Relaxed structures from a DFT study of Cl substituting for Ru at the coincidence interface of RuAl(110) with Ti-terminated TiN(111)

They can include metastable forms and reference structures, such as a clean host or a free molecule. Learned potentials proposed many of the starting structures, and made any amorphous part.

A periodic cell (Al78ClN63Ru77Ti84), relaxed in r2SCAN with the first 68 atoms held:
303
Lattice="-2.9827 8.4365 0 -17.8964 -4.2182 0 0.049 0.2962 22.4024" pbc="T T T"
N -12.57 -0.913 18.349
N -15.535 -0.338 18.343
N -14.607 4.693 18.337
N -14.542 -3.151 18.364
N -17.485 -2.55 18.403
N -9.612 -1.518 18.416
N -18.515 0.248 18.357
N -7.617 0.705 18.439
N -10.617 1.309 18.4
N -13.598 1.882 18.378
N -16.556 2.457 18.387
N -19.497 3.048 18.406
N -8.658 3.514 18.415
N -11.647 4.104 18.364
N -3.623 5.074 18.389
N -6.622 5.694 18.447
N -4.571 7.875 18.431
N -4.587 0.071 18.464
N -2.596 2.283 18.455
N -5.631 2.909 18.454
N -9.627 6.313 18.472
Ti -12.896 -2.577 19.523
Ti -15.791 -1.997 19.533
Ti -11.995 2.434 19.497
Ti -0.883 2.808 19.515
Ti -14.958 3.036 19.514
Ti -12.997 5.222 19.54
Ti -4.922 6.165 19.546
Ti -7.98 -0.923 19.558
Ti -10.929 -0.317 19.562
Ti -13.887 0.222 19.587
Ti -2.849 0.608 19.623
Ti -16.855 0.752 19.596
Ti -5.904 1.201 19.615
Ti -8.972 1.828 19.593
Ti -3.946 3.429 19.582
Ti -17.883 3.623 19.553
Ti -7.011 4.033 19.61
Ti -10.038 4.619 19.611
Ti -1.94 5.539 19.564
Ti -7.95 6.827 19.589
Ti -2.895 8.449 19.572
Ru -15.34 4.634 21.64
Ru -18.453 4.808 21.649
Ru -12.335 0.42 21.672
Ru -9.36 0.365 21.673
Ru -15.378 0.53 21.69
Ru -18.414 0.641 21.697
Ru -0.652 0.641 21.748
Ru -12.19 4.625 21.726
Ru -3.452 4.836 21.716
Ru -6.486 0.363 21.788
Ru -9.165 4.659 21.817
Ru -6.302 4.822 21.774
Al -10.859 -1.746 21.929
Al -13.932 -1.593 21.899
Al -17.003 -1.483 21.92
Ru -3.638 0.549 21.852
Al -13.752 2.548 21.922
Al -10.732 2.527 21.921
Al -16.845 2.63 21.941
Al -7.798 2.546 21.99
Al -4.996 2.647 22.024
Al -2.088 2.718 21.974
Al -19.919 2.755 21.967
Al -10.791 6.669 22.092
Al -4.99 6.977 22.1
Al -7.888 6.814 22.215
Al -16.956 -3.956 1.529
Ru -15.451 -1.884 1.53
Ru -12.429 -1.94 1.522
Al -16.94 0.242 1.503
Al -13.916 0.184 1.485
Al -10.913 0.153 1.503
Ru -15.403 2.305 1.538
Ru -12.391 2.269 1.547
Al -16.922 4.431 1.486
Al -13.895 4.377 1.5
Al -2.034 4.48 1.541
Ru -9.433 -1.968 1.597
Ru -18.446 -1.846 1.582
Al -7.961 0.171 1.595
Al -2.047 0.263 1.621
Ru -9.418 2.277 1.592
Ru -6.464 2.307 1.64
Ru -3.512 2.349 1.629
Ru -18.429 2.358 1.558
Al -10.889 4.362 1.595
Al -4.967 4.448 1.62
Ru -3.51 6.595 1.635
Al -5.016 0.215 1.674
Al -7.905 4.4 1.661
Ru -9.443 6.49 1.732
Ru -6.462 6.56 1.738
Al -13.934 -1.914 3.638
Ru -18.424 0.216 3.642
Ru -15.432 0.2 3.6
Ru -12.435 0.184 3.601
Al -13.927 2.299 3.65
Ru -18.412 4.43 3.63
Ru -15.421 4.41 3.615
Al -16.926 -1.899 3.673
Al -10.947 -1.921 3.673
Ru -9.452 0.189 3.66
Ru -6.482 0.194 3.735
Ru -3.493 0.209 3.749
Ru -0.511 0.22 3.689
Al -19.897 2.325 3.718
Al -16.924 2.314 3.656
Al -10.947 2.298 3.677
Al -7.956 2.307 3.748
Al -2.008 2.32 3.731
Ru -12.441 4.401 3.659
Ru -9.452 4.41 3.727
Ru -6.457 4.425 3.746
Ru -3.489 4.435 3.706
Al -4.98 2.314 3.769
Al -10.963 6.518 3.775
Al -7.961 6.528 3.837
Al -4.965 6.539 3.806
Al -16.928 0.184 5.698
Al -13.944 0.197 5.665
Al -10.957 0.209 5.705
Al -16.916 4.408 5.727
Al -13.942 4.424 5.747
Ru -18.396 -1.934 5.815
Ru -15.42 -1.926 5.754
Ru -12.443 -1.908 5.754
Ru -9.48 -1.89 5.822
Al -7.981 0.221 5.804
Al -1.981 0.18 5.828
Ru -18.405 2.289 5.8
Ru -15.44 2.303 5.755
Ru -12.46 2.324 5.763
Ru -9.498 2.335 5.792
Al -19.884 4.402 5.771
Al -10.977 4.442 5.805
Al -7.983 4.424 5.838
Al -1.997 4.397 5.791
Al -4.975 0.199 5.853
Ru -6.468 2.316 5.876
Ru -3.474 2.29 5.861
Al -4.967 4.404 5.852
Ru -9.477 6.54 5.89
Ru -6.462 6.515 5.901
Ru -3.467 6.506 5.862
Al -13.901 -1.925 7.827
Ru -15.438 0.164 7.768
Ru -12.465 0.238 7.758
Al -13.995 2.326 7.845
Al -16.866 -1.976 7.888
Al -10.969 -1.89 7.891
Ru -18.379 0.134 7.872
Ru -0.466 0.134 7.927
Ru -9.511 0.264 7.871
Al -16.925 2.278 7.889
Al -8.062 2.339 7.854
Al -11.023 2.371 7.889
Ru -18.383 4.375 7.876
Ru -15.438 4.416 7.86
Ru -12.486 4.451 7.914
Ru -6.491 0.234 7.963
Ru -3.45 0.169 7.966
Al -19.86 2.246 7.967
Al -1.949 2.248 7.969
Al -4.937 2.286 7.99
Ru -9.497 4.448 7.967
Ru -6.509 4.404 7.976
Ru -3.464 4.362 7.954
Al -4.948 6.473 8.002
Al -11.006 6.562 7.972
Al -7.98 6.559 7.997
Al -13.96 0.214 9.691
Al -16.853 0.046 9.821
Al -11.081 0.331 9.799
Al -8.167 0.192 9.893
Al -19.753 4.308 9.94
Al -1.902 4.29 9.947
Al -16.848 4.379 9.889
Al -14.058 4.46 9.922
Al -1.85 0.059 10.003
Al -4.821 0.161 10.004
Al -4.94 4.37 9.967
Al -11.108 4.515 9.999
Al -8.206 4.681 10.01
Ru -15.225 -1.962 10.057
Ru -12.394 -1.782 10.108
Ru -15.539 2.203 10.143
Ru -12.675 2.36 10.093
Ru -18.208 -2.053 10.168
Ru -9.553 -1.842 10.206
Ru -18.381 2.198 10.198
Ru -9.726 2.382 10.182
Ru -6.446 6.444 10.218
Ru -3.416 6.389 10.216
Ru -9.533 6.75 10.225
Ru -3.342 2.237 10.271
Cl -7.17 2.439 10.735
Ti -12.95 -2.585 12.297
Ti -16.005 -1.989 12.292
Ti -13.888 0.228 12.319
Ti -11.8 2.435 12.304
Ti -1.037 2.825 12.342
Ti -14.827 3.018 12.306
Ti -17.892 3.628 12.335
Ti -12.868 5.224 12.325
Ti -4.975 6.293 12.323
Ti -7.945 6.836 12.333
Ti -7.923 -1.052 12.367
Ti -10.874 -0.449 12.354
Ti -3.066 0.62 12.38
Ti -16.912 0.893 12.37
Ti -5.932 1.193 12.394
Ti -8.874 1.833 12.43
Ti -3.932 3.448 12.386
Ti -9.85 4.629 12.438
Ti -1.993 5.74 12.351
Ti -3.061 8.468 12.401
Ti -6.871 4.07 12.463
N -14.267 -1.451 13.449
N -12.214 0.742 13.442
N -11.239 -2.084 13.471
N -17.263 -0.817 13.486
N -9.242 0.14 13.51
N -1.368 1.171 13.514
N -15.212 1.36 13.47
N -18.211 1.983 13.528
N -13.181 3.537 13.501
N -2.326 4.013 13.522
N -16.206 4.147 13.459
N -19.241 4.774 13.46
N -11.224 5.752 13.516
N -6.278 -0.447 13.552
N -4.306 1.779 13.559
N -7.233 2.369 13.604
N -10.197 2.957 13.565
N -5.266 4.612 13.56
N -8.231 5.181 13.554
N -3.318 6.811 13.56
N -6.297 7.399 13.573
Ti -14.584 -3.134 14.643
Ti -17.56 -2.52 14.688
Ti -9.573 -1.542 14.698
Ti -12.575 -0.933 14.672
Ti -15.57 -0.321 14.669
Ti -18.559 0.303 14.706
Ti -10.579 1.274 14.703
Ti -13.543 1.863 14.657
Ti -2.637 2.295 14.731
Ti -16.533 2.493 14.678
Ti -19.521 3.118 14.71
Ti -11.563 4.097 14.725
Ti -14.568 4.703 14.673
Ti -3.637 5.137 14.723
Ti -6.611 5.73 14.747
Ti -9.572 6.303 14.735
Ti -4.632 0.092 14.775
Ti -7.606 0.683 14.758
Ti -5.604 2.899 14.773
Ti -8.57 3.509 14.779
Ti -4.626 7.936 14.751
N -12.906 -2.605 15.907
N -15.881 -2.004 15.922
N -10.922 -0.392 15.936
N -13.901 0.206 15.91
N -16.878 0.807 15.929
N -11.915 2.416 15.938
N -14.893 3.014 15.916
N -17.872 3.626 15.933
N -12.91 5.236 15.937
N -7.933 -0.987 15.981
N -2.968 0.624 15.998
N -5.946 1.229 16.008
N -8.93 1.823 15.984
N -0.973 2.824 15.957
N -3.961 3.432 15.988
N -6.941 4.045 16.006
N -9.925 4.647 15.983
N -1.966 5.639 15.96
N -4.953 6.254 15.994
N -7.934 6.854 16.009
N -2.962 8.453 15.962
Ti -14.212 -1.466 17.144
Ti -11.242 -2.056 17.172
Ti -17.205 -0.876 17.169
Ti -6.281 -0.45 17.242
Ti -9.282 0.164 17.219
Ti -12.261 0.759 17.184
Ti -1.289 1.141 17.23
Ti -15.221 1.345 17.189
Ti -18.195 1.923 17.2
Ti -7.272 2.357 17.248
Ti -10.274 2.964 17.195
Ti -13.266 3.557 17.152
Ti -2.311 3.942 17.209
Ti -16.23 4.163 17.155
Ti -5.302 4.566 17.244
Ti -19.193 4.759 17.193
Ti -11.268 5.784 17.223
Ti -3.268 6.758 17.218
Ti -4.268 1.755 17.274
Ti -8.295 5.195 17.263
Ti -6.263 7.381 17.253

A periodic cell (Al78ClN63Ru77Ti84), relaxed in r2SCAN with the first 68 atoms held:
303
Lattice="-2.9827 8.4365 0 -17.8964 -4.2182 0 0.049 0.2962 22.4024" pbc="T T T"
N -12.57 -0.913 18.349
N -15.535 -0.338 18.343
N -14.607 4.693 18.337
N -14.542 -3.151 18.364
N -17.485 -2.55 18.403
N -9.612 -1.518 18.416
N -18.515 0.248 18.357
N -7.617 0.705 18.439
N -10.617 1.309 18.4
N -13.598 1.882 18.378
N -16.556 2.457 18.387
N -19.497 3.048 18.406
N -8.658 3.514 18.415
N -11.647 4.104 18.364
N -3.623 5.074 18.389
N -6.622 5.694 18.447
N -4.571 7.875 18.431
N -4.587 0.071 18.464
N -2.596 2.283 18.455
N -5.631 2.909 18.454
N -9.627 6.313 18.472
Ti -12.896 -2.577 19.523
Ti -15.791 -1.997 19.533
Ti -11.995 2.434 19.497
Ti -0.883 2.808 19.515
Ti -14.958 3.036 19.514
Ti -12.997 5.222 19.54
Ti -4.922 6.165 19.546
Ti -7.98 -0.923 19.558
Ti -10.929 -0.317 19.562
Ti -13.887 0.222 19.587
Ti -2.849 0.608 19.623
Ti -16.855 0.752 19.596
Ti -5.904 1.201 19.615
Ti -8.972 1.828 19.593
Ti -3.946 3.429 19.582
Ti -17.883 3.623 19.553
Ti -7.011 4.033 19.61
Ti -10.038 4.619 19.611
Ti -1.94 5.539 19.564
Ti -7.95 6.827 19.589
Ti -2.895 8.449 19.572
Ru -15.34 4.634 21.64
Ru -18.453 4.808 21.649
Ru -12.335 0.42 21.672
Ru -9.36 0.365 21.673
Ru -15.378 0.53 21.69
Ru -18.414 0.641 21.697
Ru -0.652 0.641 21.748
Ru -12.19 4.625 21.726
Ru -3.452 4.836 21.716
Ru -6.486 0.363 21.788
Ru -9.165 4.659 21.817
Ru -6.302 4.822 21.774
Al -10.859 -1.746 21.929
Al -13.932 -1.593 21.899
Al -17.003 -1.483 21.92
Ru -3.638 0.549 21.852
Al -13.752 2.548 21.922
Al -10.732 2.527 21.921
Al -16.845 2.63 21.941
Al -7.798 2.546 21.99
Al -4.996 2.647 22.024
Al -2.088 2.718 21.974
Al -19.919 2.755 21.967
Al -10.791 6.669 22.092
Al -4.99 6.977 22.1
Al -7.888 6.814 22.215
Al -16.954 -3.956 1.53
Ru -15.446 -1.886 1.531
Ru -12.423 -1.942 1.522
Al -10.904 0.149 1.506
Al -16.936 0.241 1.501
Al -13.907 0.182 1.487
Ru -15.397 2.304 1.537
Al -16.916 4.43 1.484
Al -13.887 4.374 1.502
Al -2.03 4.48 1.541
Ru -9.425 -1.971 1.597
Ru -18.443 -1.846 1.585
Al -7.95 0.168 1.593
Al -2.044 0.263 1.621
Ru -12.382 2.264 1.551
Ru -9.41 2.269 1.595
Ru -6.457 2.305 1.641
Ru -3.508 2.35 1.631
Ru -18.426 2.357 1.556
Al -10.879 4.357 1.593
Al -4.963 4.448 1.618
Ru -3.507 6.595 1.636
Al -5.011 0.212 1.672
Al -7.897 4.399 1.657
Ru -9.437 6.486 1.731
Ru -6.457 6.56 1.737
Al -13.923 -1.917 3.641
Ru -18.418 0.214 3.641
Ru -15.424 0.199 3.595
Ru -12.416 0.178 3.604
Al -16.919 2.313 3.648
Al -13.91 2.294 3.649
Ru -18.404 4.429 3.627
Ru -15.411 4.408 3.612
Al -16.921 -1.901 3.674
Al -10.929 -1.93 3.675
Ru -9.427 0.177 3.659
Ru -6.465 0.191 3.737
Ru -0.508 0.221 3.69
Al -19.892 2.326 3.718
Al -10.916 2.288 3.694
Al -7.941 2.3 3.749
Al -2.006 2.321 3.739
Ru -12.42 4.392 3.656
Ru -9.431 4.398 3.724
Ru -6.448 4.422 3.746
Ru -3.483 4.436 3.706
Ru -3.489 0.213 3.751
Al -4.974 2.315 3.775
Al -10.944 6.508 3.773
Al -7.949 6.525 3.831
Al -4.96 6.541 3.805
Al -16.917 0.181 5.699
Al -13.942 0.192 5.653
Al -10.898 0.202 5.697
Ru -15.434 2.303 5.735
Al -16.904 4.408 5.728
Al -13.929 4.407 5.732
Ru -18.391 -1.934 5.818
Ru -15.413 -1.928 5.752
Ru -12.416 -1.918 5.753
Ru -9.446 -1.908 5.823
Al -7.946 0.2 5.81
Al -1.979 0.188 5.831
Ru -18.397 2.285 5.795
Ru -12.427 2.305 5.768
Ru -9.434 2.321 5.827
Al -19.874 4.401 5.766
Al -10.94 4.415 5.791
Al -7.957 4.425 5.845
Al -4.963 4.41 5.847
Al -1.988 4.397 5.789
Al -4.973 0.198 5.864
Ru -6.462 2.312 5.886
Ru -3.477 2.294 5.877
Ru -9.453 6.532 5.889
Ru -6.456 6.525 5.902
Ru -3.463 6.508 5.865
Ru -12.418 0.213 7.718
Al -13.889 -1.961 7.805
Ru -15.419 0.18 7.776
Al -13.97 2.312 7.789
Al -16.856 -1.977 7.886
Al -10.922 -1.887 7.903
Ru -18.373 0.126 7.873
Ru -0.456 0.131 7.921
Ru -9.44 0.242 7.875
Al -16.919 2.278 7.87
Al -10.965 2.349 7.89
Ru -18.373 4.37 7.874
Ru -15.399 4.399 7.874
Ru -12.463 4.43 7.894
Ru -9.485 4.442 7.946
Ru -3.456 4.368 7.949
Ru -6.467 0.224 7.982
Ru -3.45 0.173 7.977
Al -19.85 2.24 7.966
Al -1.947 2.244 7.979
Al -7.979 2.344 7.997
Al -4.963 2.294 8.02
Ru -6.477 4.422 7.961
Al -7.97 6.539 8.016
Al -4.947 6.484 8.004
Al -10.954 6.556 7.993
Al -13.944 0.042 9.598
Al -16.853 0.025 9.829
Al -10.946 0.307 9.774
Al -19.755 4.284 9.935
Al -1.917 4.271 9.947
Al -16.837 4.389 9.885
Al -14.03 4.59 9.905
Al -1.85 0.069 9.994
Al -4.918 0.185 10.016
Al -7.987 0.317 9.979
Al -4.996 4.396 9.97
Al -11.073 4.455 9.96
Al -8.067 4.475 9.983
Ru -15.23 -1.998 10.067
Ru -12.353 -1.718 10.143
Ru -15.61 2.226 10.136
Ru -18.209 -2.066 10.171
Ru -9.444 -1.846 10.241
Ru -18.377 2.175 10.189
Ru -9.616 2.378 10.17
Ru -3.423 6.38 10.216
Ru -6.456 6.499 10.221
Ru -9.487 6.597 10.245
Ru -3.385 2.224 10.268
Ru -6.488 2.385 10.264
Cl -13.328 1.992 10.743
Ti -12.956 -2.578 12.304
Ti -16.016 -1.983 12.304
Ti -13.916 0.222 12.34
Ti -1.045 2.829 12.345
Ti -17.907 3.635 12.33
Ti -2.004 5.738 12.345
Ti -4.983 6.302 12.316
Ti -7.948 6.833 12.327
Ti -7.915 -1.054 12.365
Ti -10.856 -0.443 12.352
Ti -3.059 0.615 12.379
Ti -16.934 0.9 12.385
Ti -5.948 1.2 12.391
Ti -8.822 1.834 12.372
Ti -11.754 2.453 12.399
Ti -14.895 3.077 12.374
Ti -3.952 3.432 12.361
Ti -6.876 4.024 12.402
Ti -9.856 4.631 12.387
Ti -12.883 5.278 12.359
Ti -3.064 8.471 12.399
N -12.216 0.75 13.445
N -16.267 -3.659 13.465
N -11.255 -2.068 13.489
N -14.275 -1.45 13.462
N -17.274 -0.814 13.493
N -9.235 0.147 13.5
N -1.372 1.172 13.515
N -15.225 1.369 13.489
N -18.228 1.989 13.532
N -10.176 2.966 13.546
N -13.198 3.551 13.498
N -2.342 4.009 13.509
N -16.23 4.169 13.484
N -5.281 4.599 13.525
N -8.24 5.173 13.531
N -11.214 5.756 13.524
N -6.28 -0.466 13.566
N -4.308 1.771 13.552
N -7.224 2.366 13.574
N -3.326 6.81 13.557
N -6.302 7.392 13.572
Ti -14.586 -3.135 14.644
Ti -17.569 -2.516 14.69
Ti -9.574 -1.527 14.709
Ti -12.565 -0.916 14.675
Ti -15.587 -0.317 14.681
Ti -18.577 0.304 14.707
Ti -7.608 0.682 14.746
Ti -10.566 1.278 14.698
Ti -13.55 1.872 14.678
Ti -2.646 2.297 14.724
Ti -16.548 2.5 14.688
Ti -19.531 3.119 14.71
Ti -11.572 4.098 14.728
Ti -14.561 4.715 14.695
Ti -3.644 5.134 14.714
Ti -6.611 5.711 14.727
Ti -9.574 6.296 14.732
Ti -4.635 7.932 14.749
Ti -4.642 0.085 14.769
Ti -5.608 2.897 14.76
Ti -8.584 3.5 14.756
N -12.911 -2.598 15.913
N -15.888 -2 15.925
N -10.922 -0.386 15.939
N -13.907 0.212 15.914
N -16.887 0.81 15.932
N -11.913 2.42 15.937
N -14.898 3.02 15.923
N -17.881 3.628 15.938
N -12.909 5.242 15.943
N -7.93 -0.986 15.983
N -2.972 0.624 15.994
N -5.947 1.226 16.008
N -8.926 1.824 15.98
N -0.981 2.824 15.958
N -3.965 3.432 15.984
N -6.946 4.043 15.998
N -9.925 4.644 15.982
N -1.975 5.639 15.959
N -4.959 6.249 15.988
N -7.934 6.85 16.005
N -2.968 8.453 15.962
Ti -14.215 -1.461 17.145
Ti -11.242 -2.056 17.173
Ti -17.21 -0.875 17.173
Ti -6.282 -0.45 17.242
Ti -9.282 0.166 17.214
Ti -12.26 0.762 17.186
Ti -1.292 1.14 17.229
Ti -15.223 1.347 17.193
Ti -18.199 1.922 17.201
Ti -7.268 2.358 17.243
Ti -10.27 2.965 17.193
Ti -13.267 3.56 17.159
Ti -2.314 3.942 17.209
Ti -16.234 4.162 17.161
Ti -5.303 4.566 17.239
Ti -19.196 4.761 17.194
Ti -11.27 5.781 17.221
Ti -3.272 6.754 17.213
Ti -6.267 7.378 17.245
Ti -4.269 1.754 17.271
Ti -8.294 5.194 17.259

A periodic cell (Al78ClN63Ru77Ti84), relaxed in r2SCAN with the first 68 atoms held:
303
Lattice="-2.9827 8.4365 0 -17.8964 -4.2182 0 0.049 0.2962 22.4024" pbc="T T T"
N -12.57 -0.913 18.349
N -15.535 -0.338 18.343
N -14.607 4.693 18.337
N -14.542 -3.151 18.364
N -17.485 -2.55 18.403
N -9.612 -1.518 18.416
N -18.515 0.248 18.357
N -7.617 0.705 18.439
N -10.617 1.309 18.4
N -13.598 1.882 18.378
N -16.556 2.457 18.387
N -19.497 3.048 18.406
N -8.658 3.514 18.415
N -11.647 4.104 18.364
N -3.623 5.074 18.389
N -6.622 5.694 18.447
N -4.571 7.875 18.431
N -4.587 0.071 18.464
N -2.596 2.283 18.455
N -5.631 2.909 18.454
N -9.627 6.313 18.472
Ti -12.896 -2.577 19.523
Ti -15.791 -1.997 19.533
Ti -11.995 2.434 19.497
Ti -0.883 2.808 19.515
Ti -14.958 3.036 19.514
Ti -12.997 5.222 19.54
Ti -4.922 6.165 19.546
Ti -7.98 -0.923 19.558
Ti -10.929 -0.317 19.562
Ti -13.887 0.222 19.587
Ti -2.849 0.608 19.623
Ti -16.855 0.752 19.596
Ti -5.904 1.201 19.615
Ti -8.972 1.828 19.593
Ti -3.946 3.429 19.582
Ti -17.883 3.623 19.553
Ti -7.011 4.033 19.61
Ti -10.038 4.619 19.611
Ti -1.94 5.539 19.564
Ti -7.95 6.827 19.589
Ti -2.895 8.449 19.572
Ru -15.34 4.634 21.64
Ru -18.453 4.808 21.649
Ru -12.335 0.42 21.672
Ru -9.36 0.365 21.673
Ru -15.378 0.53 21.69
Ru -18.414 0.641 21.697
Ru -0.652 0.641 21.748
Ru -12.19 4.625 21.726
Ru -3.452 4.836 21.716
Ru -6.486 0.363 21.788
Ru -9.165 4.659 21.817
Ru -6.302 4.822 21.774
Al -10.859 -1.746 21.929
Al -13.932 -1.593 21.899
Al -17.003 -1.483 21.92
Ru -3.638 0.549 21.852
Al -13.752 2.548 21.922
Al -10.732 2.527 21.921
Al -16.845 2.63 21.941
Al -7.798 2.546 21.99
Al -4.996 2.647 22.024
Al -2.088 2.718 21.974
Al -19.919 2.755 21.967
Al -10.791 6.669 22.092
Al -4.99 6.977 22.1
Al -7.888 6.814 22.215
Al -16.957 -3.956 1.529
Ru -15.447 -1.886 1.529
Ru -12.421 -1.94 1.52
Al -16.933 0.242 1.505
Al -13.906 0.182 1.488
Al -10.903 0.151 1.504
Ru -15.395 2.301 1.534
Ru -12.378 2.266 1.546
Al -16.915 4.43 1.481
Al -13.882 4.376 1.495
Al -2.032 4.48 1.542
Ru -9.425 -1.966 1.597
Ru -18.443 -1.843 1.584
Al -7.953 0.17 1.599
Al -2.044 0.266 1.623
Ru -9.41 2.273 1.596
Ru -6.461 2.308 1.643
Ru -18.425 2.356 1.554
Ru -3.51 2.352 1.63
Al -10.878 4.361 1.592
Al -4.966 4.449 1.622
Ru -3.509 6.596 1.633
Al -5.015 0.216 1.675
Al -7.899 4.402 1.659
Ru -9.437 6.489 1.731
Ru -6.46 6.563 1.736
Al -13.916 -1.915 3.635
Ru -18.419 0.214 3.64
Ru -15.416 0.197 3.6
Ru -12.41 0.182 3.606
Al -16.915 2.312 3.643
Al -13.896 2.294 3.63
Ru -18.403 4.432 3.618
Ru -15.404 4.407 3.601
Al -16.919 -1.898 3.676
Al -10.928 -1.924 3.673
Ru -9.437 0.186 3.669
Ru -6.472 0.198 3.744
Ru -0.511 0.229 3.692
Al -19.896 2.331 3.707
Al -10.917 2.296 3.697
Al -2.01 2.325 3.739
Ru -12.418 4.398 3.652
Ru -9.435 4.406 3.728
Ru -6.454 4.425 3.75
Ru -3.485 4.439 3.707
Ru -3.493 0.218 3.751
Al -7.95 2.306 3.757
Al -4.978 2.321 3.776
Al -10.948 6.517 3.772
Al -7.954 6.531 3.832
Al -4.968 6.545 3.796
Ru -15.399 -1.925 5.744
Ru -12.413 -1.912 5.75
Al -16.915 0.191 5.693
Al -13.913 0.188 5.667
Al -10.925 0.21 5.725
Ru -15.394 2.299 5.709
Al -16.893 4.402 5.7
Al -13.913 4.424 5.727
Ru -18.392 -1.924 5.815
Ru -9.449 -1.894 5.827
Al -7.962 0.215 5.822
Al -1.982 0.198 5.835
Ru -18.403 2.293 5.776
Ru -12.433 2.32 5.763
Ru -9.45 2.331 5.841
Al -19.88 4.406 5.764
Al -10.951 4.43 5.796
Al -1.99 4.406 5.795
Ru -3.477 6.515 5.844
Al -4.974 0.207 5.868
Ru -6.471 2.319 5.889
Ru -3.481 2.302 5.877
Al -7.965 4.432 5.853
Al -4.969 4.415 5.851
Ru -9.462 6.543 5.891
Ru -6.461 6.531 5.9
Al -16.86 2.278 7.742
Al -13.864 -1.92 7.815
Ru -15.418 0.151 7.763
Ru -12.436 0.234 7.773
Al -13.972 2.311 7.825
Ru -15.402 4.409 7.832
Al -16.857 -1.999 7.868
Al -10.93 -1.874 7.891
Ru -18.358 0.135 7.894
Ru -0.459 0.136 7.928
Ru -9.466 0.265 7.901
Al -19.867 2.256 7.904
Al -11.003 2.367 7.904
Ru -18.35 4.376 7.863
Ru -12.462 4.45 7.895
Ru -6.48 0.233 7.979
Ru -3.458 0.176 7.984
Al -4.971 2.302 8.015
Al -1.957 2.25 7.977
Al -7.995 2.359 8.004
Ru -6.485 4.431 7.97
Ru -3.458 4.388 7.953
Ru -9.499 4.461 7.954
Al -7.977 6.547 8.013
Al -4.949 6.493 7.992
Al -10.973 6.578 7.995
Al -13.936 0.181 9.69
Al -16.694 -0.133 9.816
Al -11.033 0.373 9.809
Al -19.81 4.356 9.913
Al -16.691 4.476 9.86
Al -13.993 4.493 9.902
Al -1.846 0.096 10.001
Al -4.945 0.174 10.013
Al -7.993 0.345 9.978
Al -2.008 4.221 9.956
Al -4.999 4.397 9.972
Al -11.113 4.496 9.986
Al -8.083 4.482 9.988
Ru -15.166 -2.065 10.081
Ru -12.326 -1.757 10.119
Ru -15.597 2.173 10.095
Ru -12.717 2.354 10.102
Ru -18.234 -1.989 10.16
Ru -9.48 -1.764 10.234
Ru -9.66 2.409 10.183
Ru -3.409 6.391 10.214
Ru -6.457 6.506 10.221
Ru -9.5 6.604 10.24
Ru -3.438 2.189 10.267
Ru -6.507 2.399 10.269
Cl -17.986 2.097 10.677
Ti -12.96 -2.582 12.309
Ti -16.003 -1.985 12.303
Ti -13.898 0.228 12.324
Ti -11.809 2.435 12.301
Ti -14.822 3.019 12.317
Ti -12.873 5.23 12.319
Ti -4.984 6.301 12.313
Ti -7.952 6.828 12.327
Ti -7.924 -1.064 12.352
Ti -10.873 -0.453 12.352
Ti -3.061 0.615 12.384
Ti -16.893 0.864 12.412
Ti -5.951 1.198 12.393
Ti -8.839 1.836 12.37
Ti -1.047 2.838 12.372
Ti -3.955 3.435 12.361
Ti -17.895 3.697 12.393
Ti -6.879 4.02 12.401
Ti -9.847 4.621 12.412
Ti -2.024 5.73 12.391
Ti -3.053 8.471 12.406
N -12.212 0.743 13.441
N -16.265 -3.648 13.49
N -11.239 -2.082 13.476
N -14.265 -1.444 13.461
N -17.267 -0.822 13.509
N -9.241 0.138 13.493
N -1.376 1.173 13.521
N -15.212 1.368 13.483
N -18.219 1.986 13.542
N -10.194 2.953 13.545
N -13.182 3.542 13.493
N -2.346 4.014 13.523
N -16.212 4.149 13.472
N -5.285 4.598 13.53
N -8.241 5.172 13.535
N -11.222 5.746 13.511
N -6.284 -0.47 13.562
N -4.311 1.771 13.555
N -7.231 2.362 13.575
N -3.323 6.805 13.561
N -6.303 7.39 13.572
Ti -14.578 -3.115 14.671
Ti -17.564 -2.523 14.691
Ti -9.573 -1.543 14.699
Ti -12.568 -0.926 14.676
Ti -15.563 -0.318 14.684
Ti -18.573 0.305 14.722
Ti -7.614 0.677 14.741
Ti -10.562 1.276 14.689
Ti -13.544 1.863 14.659
Ti -2.649 2.299 14.728
Ti -16.542 2.494 14.692
Ti -19.529 3.121 14.725
Ti -11.572 4.094 14.722
Ti -14.571 4.702 14.676
Ti -3.653 5.129 14.726
Ti -6.62 5.71 14.726
Ti -9.578 6.296 14.73
Ti -4.632 7.929 14.748
Ti -4.645 0.084 14.771
Ti -5.611 2.892 14.762
Ti -8.574 3.499 14.763
N -12.904 -2.601 15.915
N -15.885 -2.001 15.932
N -10.92 -0.389 15.933
N -13.899 0.208 15.914
N -16.88 0.81 15.935
N -11.913 2.415 15.931
N -14.893 3.016 15.918
N -17.875 3.627 15.938
N -12.909 5.236 15.935
N -7.934 -0.99 15.979
N -2.973 0.623 15.993
N -5.95 1.224 16.007
N -8.929 1.821 15.977
N -0.98 2.825 15.96
N -3.967 3.43 15.988
N -6.946 4.042 15.999
N -9.928 4.641 15.979
N -1.974 5.64 15.963
N -4.962 6.249 15.991
N -7.937 6.848 16.005
N -2.967 8.452 15.965
Ti -11.242 -2.057 17.169
Ti -14.21 -1.463 17.152
Ti -17.205 -0.875 17.174
Ti -6.282 -0.45 17.239
Ti -9.282 0.164 17.213
Ti -12.261 0.761 17.181
Ti -1.292 1.141 17.229
Ti -15.221 1.348 17.194
Ti -18.196 1.922 17.205
Ti -7.273 2.355 17.239
Ti -10.272 2.963 17.19
Ti -13.265 3.559 17.152
Ti -2.316 3.942 17.215
Ti -16.229 4.162 17.161
Ti -5.306 4.564 17.239
Ti -19.194 4.759 17.2
Ti -11.267 5.781 17.224
Ti -3.271 6.755 17.217
Ti -6.266 7.377 17.247
Ti -4.271 1.754 17.274
Ti -8.296 5.193 17.258
